Relaxed structures from a DFT study of the 90° Shockley partial in BP (F-43m)

They can include metastable forms and reference structures, such as a clean host or a free molecule. Learned potentials proposed many of the starting structures, and made any amorphous part.

A clean dipole's atoms and cell (144 B and 144 P atoms), relaxed in r2SCAN:
288
Lattice="15.7307 -15.7807 0.0116 17.5863 15.7807 -0.0164 0 0 6.4152" pbc="T T T"
P 16.431 -13.463 0.02
B 18.244 -12.79 0.02
P 12.6 -10.844 0.015
P 18.163 -10.826 0.014
B 14.451 -10.177 0.016
B 19.98 -10.145 0.009
P 8.804 -8.224 0.015
P 14.42 -8.202 0.012
P 19.954 -8.199 0.008
B 16.277 -7.549 0.012
P 16.296 -5.581 0.011
P 21.802 -5.609 0.004
B 23.647 -4.986 0.02
B 6.881 -4.896 0.008
B 12.581 -4.901 0.007
B 18.159 -4.931 0.008
P 18.239 -2.966 0.008
P 23.683 -3.042 0.032
P 12.657 -2.922 0.008
B 3.042 -2.304 0.021
B 14.57 -2.287 0.008
B 20.109 -2.325 0
P 14.776 -0.321 0.021
B 0.921 0.335 0.025
B 16.659 0.331 0.003
P 16.867 2.296 0.007
P 28.434 2.254 0.012
P 6.152 2.364 0.006
P 11.434 2.419 0.023
B 24.48 2.855 0.037
B 13.27 3.014 0.008
B 18.755 2.952 0.004
B 30.274 2.966 0.008
P 18.853 4.92 0.005
P 24.504 4.866 0.017
P 13.342 4.955 0.008
B 26.391 5.543 0.004
B 15.185 5.594 0.005
B 20.734 5.566 0.007
P 15.215 7.546 0.005
P 20.764 7.545 0.005
P 9.717 7.56 -0.005
B 11.554 8.188 0.016
B 17.054 8.206 0.002
B 22.631 8.204 0.009
P 11.547 10.119 0.033
P 17.036 10.169 0
P 22.614 10.194 0.001
B 13.368 10.778 -0.004
B 18.872 10.835 -0.001
P 18.798 12.803 -0.001
B 15.104 13.437 -0.009
B 25.523 -2.448 0.118
P 2.818 -0.321 0.055
B 6.372 0.378 0.068
B 11.056 0.535 0.243
P 25.861 -0.564 0.447
B 9.373 0.541 0.998
P 27.936 -0.543 1.432
P 8.844 2.419 1.45
P 9.771 -2.841 1.515
P 13.662 -13.473 1.62
B 15.488 -12.796 1.623
P 15.398 -10.831 1.618
P 20.899 -10.801 1.605
B 11.624 -10.219 1.618
B 17.233 -10.17 1.617
P 11.606 -8.215 1.611
P 17.202 -8.207 1.614
P 22.694 -8.2 1.593
B 13.48 -7.551 1.617
B 24.536 -7.588 1.609
B 7.864 -7.547 1.619
B 19.043 -7.547 1.612
P 24.536 -5.667 1.619
P 13.498 -5.565 1.616
P 19.061 -5.591 1.612
P 7.862 -5.53 1.607
B 9.75 -4.851 1.566
B 15.38 -4.921 1.616
B 20.91 -4.949 1.609
P 20.976 -2.991 1.609
P 4.018 -2.944 1.626
P 15.46 -2.95 1.618
B 28.159 -2.459 1.608
B 22.827 -2.367 1.626
B 17.349 -2.301 1.61
B 5.871 -2.242 1.634
B 11.75 -2.226 1.594
P 23.002 -0.395 1.589
P 17.536 -0.336 1.6
B 13.939 0.345 1.634
B 19.436 0.319 1.575
B 31.491 0.326 1.593
P 3.448 2.331 1.617
P 14.122 2.314 1.613
P 19.666 2.281 1.6
B 27.365 2.827 1.614
B 21.597 2.91 1.601
B 5.227 3.033 1.601
B 15.985 2.962 1.612
B 10.601 3.134 1.6
P 16.08 4.925 1.609
P 21.669 4.894 1.607
P 27.328 4.856 1.606
P 10.621 5.032 1.605
B 23.566 5.529 1.628
B 12.457 5.627 1.61
B 17.941 5.581 1.608
B 6.978 5.658 1.559
P 17.975 7.549 1.607
P 23.582 7.541 1.613
P 12.472 7.556 1.617
B 14.302 8.203 1.609
B 19.832 8.208 1.606
P 14.286 10.15 1.608
P 19.816 10.184 1.605
B 16.105 10.821 1.603
B 21.668 10.858 1.606
P 16.033 12.781 1.597
B 17.841 13.458 1.6
P 17.632 15.442 1.605
B 26.364 -5.044 1.669
P 26.357 -3.124 1.718
P 12.071 -0.262 1.668
B 3.735 0.357 1.669
P 25.346 2.19 1.689
P 5.69 -0.252 1.757
B 24.852 0.256 1.868
P 9.344 -0.218 2.897
B 8.913 -2.174 3.124
B 28.633 0.284 3.125
B 7.912 3.109 3.078
P 7.895 5.025 3.142
P 16.435 -13.462 3.226
B 18.245 -12.786 3.229
P 12.595 -10.852 3.22
P 18.161 -10.828 3.221
B 14.449 -10.182 3.22
B 19.981 -10.16 3.215
P 8.802 -8.227 3.221
P 14.419 -8.207 3.219
P 19.951 -8.213 3.214
B 16.277 -7.552 3.218
B 21.782 -7.566 3.203
B 10.67 -7.536 3.211
P 16.297 -5.584 3.217
P 21.787 -5.635 3.211
P 10.678 -5.525 3.195
B 23.627 -5.045 3.216
B 12.572 -4.887 3.22
B 18.158 -4.932 3.215
B 6.929 -4.843 3.219
P 23.642 -3.136 3.223
P 18.237 -2.968 3.212
P 29.052 -3.047 3.229
P 12.629 -2.9 3.227
P 6.912 -2.815 3.211
B 3.027 -2.308 3.222
B 14.557 -2.281 3.226
B 20.1 -2.321 3.209
P 20.256 -0.354 3.192
P 30.583 -0.368 3.163
P 2.805 -0.322 3.234
B 0.931 0.337 3.212
B 16.667 0.332 3.227
B 22.105 0.282 3.157
P 22.482 2.236 3.235
P 16.873 2.297 3.215
P 28.402 2.257 3.197
P 6.132 2.426 3.216
P 11.4 2.356 3.201
B 18.763 2.95 3.208
B 13.249 2.98 3.215
B 30.261 2.954 3.2
P 13.33 4.938 3.213
P 18.858 4.92 3.209
B 26.391 5.536 3.218
B 15.178 5.582 3.212
B 20.74 5.568 3.21
B 9.716 5.658 3.201
P 15.21 7.539 3.211
P 9.717 7.575 3.212
P 20.772 7.553 3.208
B 11.558 8.188 3.226
B 17.05 8.201 3.21
B 22.645 8.22 3.213
P 11.553 10.112 3.246
P 17.033 10.165 3.207
P 22.638 10.223 3.207
B 13.365 10.787 3.219
B 18.867 10.83 3.207
P 18.79 12.797 3.203
B 15.102 13.438 3.199
B 25.43 -2.46 3.342
P 14.761 -0.316 3.255
B 11.192 0.38 3.26
B 24.471 2.848 3.301
P 24.499 4.86 3.256
B 6.507 0.528 3.461
P 25.08 -0.568 3.673
B 8.177 0.533 4.227
P 22.994 -0.551 4.644
P 8.705 2.401 4.675
P 13.648 -13.477 4.823
B 15.48 -12.802 4.828
P 15.393 -10.835 4.826
P 20.897 -10.795 4.826
B 11.646 -10.188 4.824
B 17.23 -10.174 4.825
P 11.62 -8.2 4.815
P 17.197 -8.212 4.823
P 22.698 -8.203 4.804
B 7.862 -7.551 4.826
B 19.037 -7.556 4.818
B 24.534 -7.573 4.825
B 13.488 -7.542 4.821
P 24.536 -5.65 4.834
P 13.505 -5.563 4.819
P 19.052 -5.604 4.819
P 7.861 -5.536 4.82
B 20.895 -4.97 4.814
B 9.744 -4.854 4.804
B 15.385 -4.921 4.82
P 4.003 -2.957 4.819
P 15.469 -2.952 4.821
P 20.946 -3.03 4.814
P 9.76 -2.841 4.781
B 22.784 -2.455 4.81
B 28.121 -2.381 4.821
B 17.356 -2.3 4.818
B 5.836 -2.243 4.814
P 27.929 -0.396 4.784
P 17.545 -0.334 4.825
B 19.425 0.324 4.805
B 31.48 0.325 4.778
P 3.446 2.335 4.822
P 14.111 2.314 4.826
P 19.654 2.288 4.818
B 21.568 2.931 4.819
B 27.445 2.925 4.829
B 5.232 3.048 4.824
B 10.546 3.015 4.799
B 15.983 2.958 4.817
P 16.079 4.924 4.816
P 21.66 4.907 4.819
P 27.376 4.906 4.818
P 10.593 4.965 4.801
B 6.985 5.646 4.77
B 12.436 5.595 4.818
B 17.942 5.577 4.814
B 23.554 5.55 4.836
P 12.461 7.536 4.824
P 17.975 7.546 4.813
P 23.576 7.55 4.821
B 14.297 8.187 4.815
B 19.831 8.203 4.813
P 14.286 10.133 4.813
P 19.813 10.178 4.809
B 16.103 10.819 4.81
B 21.662 10.849 4.81
P 16.036 12.783 4.805
B 17.847 13.458 4.806
P 17.642 15.443 4.792
B 26.368 -5.031 4.862
P 26.359 -3.108 4.901
B 11.707 -2.223 4.852
P 5.489 -0.265 4.893
B 3.634 0.351 4.851
B 13.843 0.352 4.871
P 25.583 2.222 4.903
P 11.877 -0.246 4.956
B 26.085 0.281 5.081
P 8.211 -0.246 6.101
B 8.665 -2.202 6.324
B 22.297 0.277 6.337
B 7.909 3.091 6.32
B 10.675 -7.544 6.417
B 21.791 -7.549 6.41
P 10.69 -5.544 6.402
P 29.052 -3.063 6.41
P 6.818 -2.911 6.413
P 20.338 -0.364 6.374
P 30.664 -0.358 6.392
B 28.826 0.286 6.351
P 22.522 2.242 6.392
P 7.887 5.011 6.37
B 9.715 5.638 6.402

A clean dipole's atoms and cell (144 B and 144 P atoms), relaxed in r2SCAN:
288
Lattice="15.7224 -15.7783 -0.0577 17.5618 15.7783 -0.086 0 0 6.4152" pbc="T T T"
B 21.104 -10.123 -0.054
P 21.078 -8.185 -0.085
B 26.552 -2.451 -0.066
P 31.757 -0.335 -0.05
P 29.59 2.293 -0.077
B 25.691 2.784 -0.09
P 25.666 4.82 -0.095
B 27.544 5.545 -0.101
P 21.916 7.543 -0.093
B 18.185 8.208 -0.084
B 23.791 8.207 -0.089
P 12.673 10.142 -0.053
P 18.168 10.177 -0.061
B 14.486 10.825 -0.051
B 20.014 10.837 -0.058
P 17.585 -13.455 0.005
B 13.866 -12.799 -0.002
P 13.769 -10.832 -0.026
P 19.298 -10.813 -0.037
B 15.612 -10.169 -0.037
P 9.967 -8.224 -0.023
P 6.224 -5.561 0.013
B 8.093 -4.843 0.001
P 8.078 -2.816 0.026
B 29.881 0.321 -0.032
P 14.419 12.784 -0.024
P 19.94 12.807 -0.029
B 16.226 13.459 -0.025
B 4.217 -2.294 0.07
P 26.335 -0.535 0.072
B 2.107 0.346 0.108
P 7.25 2.449 0.079
B 3.665 3.005 0.062
P 4.004 -0.313 0.16
B 7.657 0.556 0.434
B 9.406 0.565 1.13
P 24.113 -0.53 1.318
B 23.913 -2.446 1.44
P 13.088 -0.308 1.387
P 18.649 -0.328 1.443
B 14.994 0.34 1.431
B 20.532 0.32 1.424
P 9.816 2.458 1.433
P 18.34 -8.199 1.531
P 23.817 -8.169 1.474
B 14.644 -7.546 1.537
B 20.169 -7.535 1.516
P 25.661 -5.656 1.469
P 14.662 -5.573 1.51
P 20.183 -5.586 1.492
B 22.02 -4.954 1.472
B 27.484 -5.004 1.498
B 10.921 -4.878 1.519
B 16.529 -4.919 1.499
P 27.448 -3.071 1.53
P 16.609 -2.951 1.473
P 22.072 -3.011 1.454
P 10.967 -2.884 1.471
B 12.897 -2.272 1.466
B 18.48 -2.294 1.466
B 29.221 -2.343 1.528
P 26.735 2.192 1.531
P 15.221 2.303 1.461
P 20.798 2.277 1.462
B 22.748 2.889 1.462
B 28.596 2.934 1.521
B 11.649 3.031 1.457
B 17.097 2.961 1.469
P 17.204 4.928 1.491
P 22.817 4.875 1.487
P 11.721 4.976 1.491
B 24.719 5.507 1.506
B 13.559 5.603 1.497
B 19.076 5.58 1.493
B 8.102 5.694 1.525
P 24.729 7.527 1.511
P 13.59 7.552 1.521
P 19.112 7.552 1.515
B 9.943 8.203 1.521
B 15.423 8.211 1.523
B 20.978 8.205 1.517
P 15.406 10.171 1.547
P 20.965 10.187 1.539
B 17.236 10.834 1.549
P 14.825 -13.461 1.606
B 16.647 -12.789 1.602
P 10.954 -10.87 1.59
P 16.549 -10.825 1.571
B 12.812 -10.185 1.574
B 18.375 -10.16 1.561
P 12.782 -8.204 1.552
B 9.029 -7.546 1.586
P 9.034 -5.529 1.588
B 5.262 -4.913 1.627
P 29.017 -0.365 1.585
B 27.133 0.237 1.638
B 32.632 0.339 1.551
P 6.294 5.02 1.612
P 17.161 12.799 1.574
B 18.986 13.464 1.58
P 5.203 -2.93 1.661
B 7.056 -2.197 1.678
P 1.23 -0.33 1.705
P 4.588 2.346 1.676
B 6.348 3.086 1.67
B 4.874 0.377 1.784
P 6.811 -0.219 1.958
P 10.255 -0.209 2.814
P 21.403 -0.354 3.014
P 15.878 -0.325 3.042
B 23.296 0.236 2.963
B 17.767 0.335 3.049
B 12.208 0.369 2.969
P 15.576 -8.2 3.144
P 21.078 -8.185 3.122
B 17.422 -7.542 3.132
B 22.905 -7.539 3.083
P 11.853 -5.554 3.127
P 17.44 -5.577 3.106
P 22.91 -5.615 3.076
B 24.751 -5.036 3.068
B 13.738 -4.914 3.11
B 19.289 -4.92 3.093
P 24.761 -3.127 3.059
P 19.366 -2.957 3.072
P 13.811 -2.94 3.076
B 26.552 -2.451 3.142
B 15.706 -2.292 3.074
B 21.222 -2.318 3.055
B 10.035 -2.185 3.066
P 23.67 2.187 3.061
P 12.485 2.332 3.051
P 17.99 2.298 3.07
P 29.59 2.293 3.131
B 25.691 2.784 3.117
B 19.893 2.949 3.07
B 14.344 2.968 3.068
B 8.995 3.173 3.073
P 25.666 4.82 3.113
P 14.446 4.933 3.096
P 19.994 4.918 3.092
P 9.005 5.069 3.114
B 27.544 5.545 3.107
B 10.842 5.648 3.103
B 16.298 5.587 3.099
B 21.888 5.553 3.095
P 21.916 7.543 3.115
P 10.854 7.571 3.122
P 16.336 7.552 3.122
B 12.687 8.205 3.13
B 18.185 8.208 3.124
B 23.791 8.207 3.119
P 18.168 10.177 3.147
B 20.014 10.837 3.149
P 17.585 -13.455 3.212
B 13.866 -12.799 3.205
P 13.769 -10.832 3.181
P 19.298 -10.813 3.17
B 15.612 -10.169 3.171
B 21.104 -10.123 3.153
P 9.967 -8.224 3.185
B 11.839 -7.548 3.154
P 6.224 -5.561 3.221
B 8.093 -4.843 3.209
P 8.078 -2.816 3.234
P 31.757 -0.335 3.157
B 29.881 0.321 3.176
P 12.673 10.142 3.154
B 14.486 10.825 3.156
P 14.419 12.784 3.183
P 19.94 12.807 3.179
B 16.226 13.459 3.183
B 4.217 -2.294 3.277
P 26.334 -0.535 3.279
B 2.107 0.346 3.315
P 7.25 2.449 3.287
B 3.665 3.005 3.269
P 4.004 -0.313 3.367
B 7.657 0.556 3.641
B 9.405 0.565 4.337
P 24.113 -0.53 4.526
B 23.913 -2.446 4.648
P 13.088 -0.308 4.595
B 14.994 0.34 4.638
B 20.532 0.32 4.631
P 9.816 2.458 4.641
P 18.34 -8.199 4.739
P 23.817 -8.169 4.682
B 14.644 -7.546 4.745
B 20.169 -7.535 4.723
P 25.661 -5.656 4.676
P 14.662 -5.573 4.718
P 20.183 -5.586 4.7
B 22.02 -4.954 4.679
B 27.484 -5.004 4.706
B 10.921 -4.878 4.727
B 16.529 -4.919 4.707
P 27.448 -3.071 4.737
P 16.609 -2.951 4.681
P 22.072 -3.011 4.662
P 10.967 -2.884 4.679
B 12.897 -2.272 4.673
B 18.48 -2.294 4.673
B 29.221 -2.343 4.736
P 18.649 -0.328 4.651
P 26.735 2.192 4.738
P 15.221 2.303 4.669
P 20.798 2.277 4.67
B 22.748 2.889 4.67
B 28.596 2.934 4.729
B 11.65 3.03 4.665
B 17.097 2.961 4.676
P 17.204 4.928 4.699
P 22.817 4.875 4.695
P 11.721 4.976 4.699
B 24.719 5.507 4.714
B 13.559 5.603 4.704
B 19.076 5.58 4.701
B 8.102 5.694 4.733
P 24.729 7.527 4.719
P 13.59 7.552 4.729
P 19.112 7.552 4.723
B 9.943 8.203 4.728
B 15.423 8.211 4.731
B 20.979 8.205 4.724
P 20.965 10.187 4.747
P 14.825 -13.461 4.814
B 16.647 -12.789 4.809
P 10.954 -10.87 4.798
P 16.549 -10.825 4.779
B 12.812 -10.185 4.782
B 18.375 -10.16 4.768
P 12.782 -8.204 4.76
B 9.029 -7.546 4.794
P 9.034 -5.529 4.796
B 5.262 -4.913 4.834
P 29.017 -0.365 4.792
B 27.134 0.237 4.845
B 32.632 0.339 4.759
P 6.294 5.02 4.819
P 15.406 10.171 4.755
B 17.236 10.834 4.756
P 17.161 12.799 4.782
B 18.986 13.464 4.788
P 5.203 -2.929 4.869
B 7.056 -2.197 4.886
P 1.23 -0.33 4.913
P 4.588 2.346 4.884
B 6.348 3.086 4.878
B 4.874 0.377 4.992
P 6.811 -0.219 5.166
P 10.255 -0.209 6.022
P 21.403 -0.354 6.222
P 15.878 -0.325 6.249
B 23.297 0.236 6.17
B 12.208 0.37 6.176
B 17.422 -7.542 6.339
B 22.905 -7.539 6.291
P 11.853 -5.554 6.334
P 17.44 -5.577 6.314
P 22.91 -5.615 6.284
B 24.751 -5.036 6.276
B 13.738 -4.914 6.318
B 19.289 -4.92 6.301
P 24.761 -3.127 6.267
P 19.366 -2.958 6.279
P 13.811 -2.94 6.283
B 15.706 -2.292 6.281
B 21.222 -2.318 6.262
B 10.035 -2.185 6.273
B 17.767 0.335 6.256
P 23.67 2.187 6.269
P 12.485 2.332 6.259
P 17.99 2.298 6.278
B 19.893 2.949 6.278
B 14.344 2.968 6.275
B 8.995 3.173 6.281
P 14.446 4.933 6.303
P 19.994 4.918 6.3
P 9.005 5.069 6.321
B 10.842 5.648 6.31
B 16.298 5.587 6.307
B 21.888 5.553 6.303
P 10.854 7.571 6.33
P 16.336 7.552 6.33
B 12.687 8.205 6.338
P 15.576 -8.201 6.352
B 11.839 -7.548 6.362

A clean dipole's atoms and cell (144 B and 144 P atoms), relaxed in r2SCAN:
288
Lattice="15.7218 -15.7783 -0.0568 17.5622 15.7783 -0.0852 0 0 6.4152" pbc="T T T"
B 21.56 -10.128 -0.053
P 16.032 -8.205 -0.062
P 21.534 -8.189 -0.084
B 27.008 -2.455 -0.064
P 30.046 2.289 -0.075
B 26.147 2.78 -0.089
P 26.123 4.816 -0.093
P 22.372 7.538 -0.091
B 18.641 8.204 -0.083
B 24.247 8.203 -0.087
P 13.129 10.137 -0.053
P 18.625 10.173 -0.06
B 14.942 10.821 -0.05
B 20.47 10.833 -0.057
P 18.041 -13.459 0.006
B 14.321 -12.803 -0.001
P 14.225 -10.836 -0.025
P 19.754 -10.818 -0.037
B 10.438 -10.238 -0.014
B 16.068 -10.174 -0.036
P 10.423 -8.228 -0.022
P 6.679 -5.565 0.014
B 8.549 -4.847 0.002
P 8.534 -2.82 0.027
P 32.213 -0.339 -0.049
B 30.337 0.316 -0.03
P 14.876 12.78 -0.023
P 20.396 12.803 -0.028
B 16.682 13.455 -0.024
B 4.673 -2.298 0.07
P 26.79 -0.54 0.075
B 2.563 0.342 0.108
P 7.706 2.445 0.08
B 4.121 3.001 0.062
P 4.46 -0.317 0.16
B 8.113 0.551 0.435
B 9.862 0.561 1.13
P 24.569 -0.535 1.318
B 24.368 -2.451 1.441
P 13.544 -0.312 1.388
P 19.105 -0.333 1.444
B 15.45 0.336 1.431
B 20.988 0.315 1.424
P 10.272 2.453 1.434
P 18.795 -8.203 1.532
B 15.1 -7.55 1.538
B 20.625 -7.539 1.517
P 26.117 -5.66 1.47
P 15.118 -5.577 1.511
P 20.639 -5.59 1.493
B 22.476 -4.958 1.473
B 11.377 -4.882 1.52
B 16.985 -4.923 1.5
P 27.904 -3.075 1.531
P 17.065 -2.955 1.474
P 22.528 -3.015 1.455
P 11.423 -2.888 1.472
B 13.353 -2.276 1.466
B 18.936 -2.298 1.467
B 29.676 -2.347 1.53
P 27.191 2.187 1.532
P 15.677 2.299 1.462
P 21.254 2.272 1.463
B 23.204 2.885 1.463
B 29.052 2.93 1.523
B 12.106 3.026 1.457
B 17.553 2.957 1.47
P 17.66 4.924 1.492
P 23.274 4.87 1.488
P 12.177 4.972 1.492
B 25.175 5.502 1.508
B 14.015 5.598 1.497
B 19.532 5.576 1.494
B 8.559 5.689 1.526
P 14.046 7.547 1.522
P 19.568 7.548 1.516
P 25.186 7.523 1.512
P 8.551 7.605 1.532
B 10.399 8.199 1.521
B 15.879 8.207 1.524
B 21.435 8.201 1.518
P 15.862 10.167 1.548
P 21.421 10.182 1.54
B 17.692 10.829 1.55
B 15.526 -15.443 1.638
P 15.28 -13.465 1.607
B 17.103 -12.793 1.603
P 11.41 -10.874 1.591
P 17.005 -10.829 1.572
B 13.268 -10.189 1.575
B 18.831 -10.164 1.562
P 13.237 -8.208 1.553
B 9.485 -7.551 1.587
P 9.49 -5.533 1.589
B 5.717 -4.917 1.627
P 29.473 -0.369 1.587
B 27.589 0.233 1.641
P 6.75 5.016 1.612
B 12.217 10.77 1.557
P 17.617 12.795 1.575
B 19.442 13.459 1.581
P 5.659 -2.934 1.661
B 7.511 -2.201 1.679
P 1.686 -0.334 1.706
P 5.044 2.342 1.676
B 6.805 3.081 1.67
B 5.33 0.373 1.784
P 7.267 -0.223 1.958
P 10.711 -0.214 2.815
P 21.86 -0.359 3.015
P 16.334 -0.33 3.042
B 23.753 0.232 2.963
B 18.223 0.331 3.049
B 12.664 0.365 2.97
P 16.032 -8.205 3.145
P 21.534 -8.189 3.123
B 17.878 -7.546 3.132
B 23.361 -7.543 3.084
P 12.309 -5.558 3.127
P 17.896 -5.581 3.107
P 23.366 -5.62 3.077
B 25.207 -5.04 3.069
B 14.194 -4.918 3.111
B 19.745 -4.924 3.094
P 25.217 -3.132 3.06
P 19.822 -2.962 3.072
P 14.267 -2.944 3.076
B 27.008 -2.455 3.144
B 16.162 -2.296 3.074
B 21.678 -2.322 3.056
B 10.491 -2.189 3.066
P 24.126 2.182 3.062
P 12.941 2.328 3.052
P 18.446 2.294 3.071
P 30.046 2.289 3.133
B 26.147 2.78 3.119
B 20.349 2.945 3.071
B 14.801 2.964 3.068
B 9.451 3.169 3.074
P 26.123 4.816 3.114
P 14.902 4.929 3.096
P 20.45 4.914 3.093
P 9.461 5.065 3.114
B 22.344 5.549 3.096
B 11.299 5.644 3.103
B 16.754 5.583 3.1
P 16.792 7.548 3.123
P 22.372 7.538 3.116
P 11.31 7.567 3.122
B 13.143 8.2 3.131
B 18.641 8.204 3.125
B 24.247 8.203 3.12
P 18.625 10.173 3.148
P 18.041 -13.459 3.213
B 14.321 -12.803 3.206
P 14.225 -10.836 3.182
P 19.754 -10.818 3.171
B 10.438 -10.238 3.194
B 16.068 -10.174 3.171
B 21.56 -10.128 3.154
P 10.423 -8.228 3.185
B 12.294 -7.552 3.155
P 6.679 -5.565 3.221
B 8.549 -4.847 3.209
P 8.534 -2.82 3.234
P 32.213 -0.339 3.159
B 30.337 0.316 3.178
P 13.129 10.137 3.155
B 14.942 10.821 3.157
B 20.47 10.833 3.15
P 14.876 12.78 3.184
P 20.396 12.803 3.18
B 16.682 13.455 3.184
B 4.673 -2.298 3.278
P 26.79 -0.54 3.282
B 2.563 0.342 3.315
P 7.706 2.445 3.287
B 4.121 3.001 3.27
P 4.46 -0.317 3.368
B 8.113 0.551 3.642
B 9.862 0.561 4.338
P 24.569 -0.535 4.525
B 24.368 -2.451 4.649
P 13.544 -0.312 4.596
B 15.45 0.336 4.639
B 20.988 0.315 4.632
P 10.272 2.453 4.641
P 18.795 -8.203 4.74
B 15.1 -7.55 4.745
B 20.625 -7.539 4.724
P 26.117 -5.66 4.677
P 15.118 -5.577 4.718
P 20.639 -5.59 4.701
B 22.476 -4.958 4.68
B 11.377 -4.882 4.727
B 16.985 -4.923 4.707
P 27.904 -3.075 4.739
P 17.065 -2.955 4.682
P 22.528 -3.015 4.662
P 11.423 -2.888 4.68
B 13.353 -2.276 4.674
B 18.936 -2.298 4.674
B 29.676 -2.347 4.738
P 19.105 -0.333 4.651
P 27.191 2.187 4.74
P 15.677 2.299 4.67
P 21.254 2.272 4.67
B 23.204 2.885 4.671
B 29.052 2.93 4.73
B 12.106 3.026 4.665
B 17.553 2.957 4.677
P 17.66 4.924 4.7
P 23.274 4.87 4.696
P 12.177 4.972 4.699
B 25.175 5.502 4.715
B 14.015 5.598 4.705
B 19.532 5.576 4.702
B 8.559 5.689 4.733
P 14.046 7.547 4.73
P 19.568 7.548 4.723
P 25.186 7.523 4.72
P 8.551 7.605 4.74
B 10.399 8.199 4.729
B 15.879 8.207 4.732
B 21.435 8.201 4.725
P 21.421 10.182 4.748
B 15.526 -15.443 4.846
P 15.28 -13.465 4.815
B 17.103 -12.793 4.81
P 11.41 -10.874 4.798
P 17.005 -10.829 4.78
B 13.268 -10.189 4.783
B 18.831 -10.164 4.769
P 13.237 -8.208 4.761
B 9.485 -7.551 4.794
P 9.49 -5.533 4.796
B 5.717 -4.917 4.835
P 29.473 -0.369 4.794
B 27.589 0.233 4.848
P 6.75 5.016 4.819
P 15.862 10.167 4.755
B 12.217 10.77 4.764
B 17.692 10.829 4.757
P 17.617 12.795 4.783
B 19.442 13.459 4.789
P 5.659 -2.934 4.869
B 7.511 -2.201 4.886
P 1.686 -0.334 4.913
P 5.044 2.342 4.884
B 6.805 3.081 4.878
B 5.33 0.373 4.992
P 7.268 -0.223 5.166
P 10.711 -0.214 6.022
P 21.86 -0.359 6.222
P 16.334 -0.33 6.25
B 23.753 0.232 6.171
B 12.664 0.365 6.177
B 17.878 -7.546 6.34
B 23.361 -7.543 6.292
P 12.309 -5.558 6.335
P 17.896 -5.581 6.314
P 23.366 -5.62 6.285
B 25.207 -5.04 6.277
B 14.194 -4.918 6.318
B 19.745 -4.924 6.302
P 25.217 -3.132 6.268
P 19.822 -2.962 6.28
P 14.267 -2.944 6.284
B 16.162 -2.296 6.282
B 21.678 -2.322 6.263
B 10.491 -2.189 6.274
B 18.223 0.331 6.257
P 24.126 2.182 6.269
P 12.941 2.328 6.26
P 18.446 2.294 6.278
B 20.349 2.945 6.278
B 14.8 2.964 6.276
B 9.452 3.169 6.281
P 14.902 4.929 6.304
P 20.45 4.914 6.301
P 9.461 5.065 6.322
B 22.344 5.549 6.304
B 11.299 5.644 6.311
B 16.754 5.583 6.308
P 16.792 7.548 6.331
P 11.31 7.567 6.33
B 13.143 8.2 6.339
B 12.294 -7.552 6.362

The stacking fault alone (6 B and 6 P atoms), relaxed in r2SCAN:
12
Lattice="2.7779 0 1.6038 1.8519 15.7656 0 0 0 3.2076" pbc="T T T"
B 1.852 5.591 1.604
P 1.852 7.556 1.604
B 3.704 8.21 1.604
P 3.704 10.174 1.604
B 1.852 13.449 1.604
P 1.852 15.434 1.604
B 0.926 0.331 3.208
P 0.926 2.315 3.208
B 2.778 2.976 3.208
P 2.778 4.937 3.208
B 2.778 10.829 3.208
P 2.778 12.791 3.208
